Relaxed crystal structures

AgB2 (P6/mmm), relaxed in r2SCAN:
{"group": "P6/mmm", "cell": {"a": 3.011, "c": 4.072}, "sites": [["Ag", "1a", 0, 0, 0], ["B", "2d", "1/3", "2/3", 0.5]]}

AgO2 (Pnnm), relaxed in r2SCAN:
{"group": "Pnnm", "cell": {"a": 4.105, "b": 5.201, "c": 3.519}, "sites": [["Ag", "2a", 0, 0, 0], ["O", "4g", 0.1353, 0.4208, 0]]}

AgO2 (P42/mmc), relaxed in r2SCAN:
{"group": "P4_2/mmc", "cell": {"a": 3.487, "c": 7.715}, "sites": [["Ag", "2c", 0, 0.5, 0], ["O", "4g", 0, 0, 0.1617]]}

AgO2 (Cccm), relaxed in r2SCAN:
{"group": "Cccm", "cell": {"a": 7.395, "b": 3.199, "c": 6.636}, "sites": [["Ag", "4e", 0.25, 0.25, 0], ["O", "8g", 0.0928, 0, 0.25]]}

Li2Ag (P-3m1), relaxed in r2SCAN:
{"group": "P-3m1", "cell": {"a": 4.461, "c": 2.817}, "sites": [["Ag", "1a", 0, 0, 0], ["Li", "2d", "1/3", "2/3", 0.6121]]}
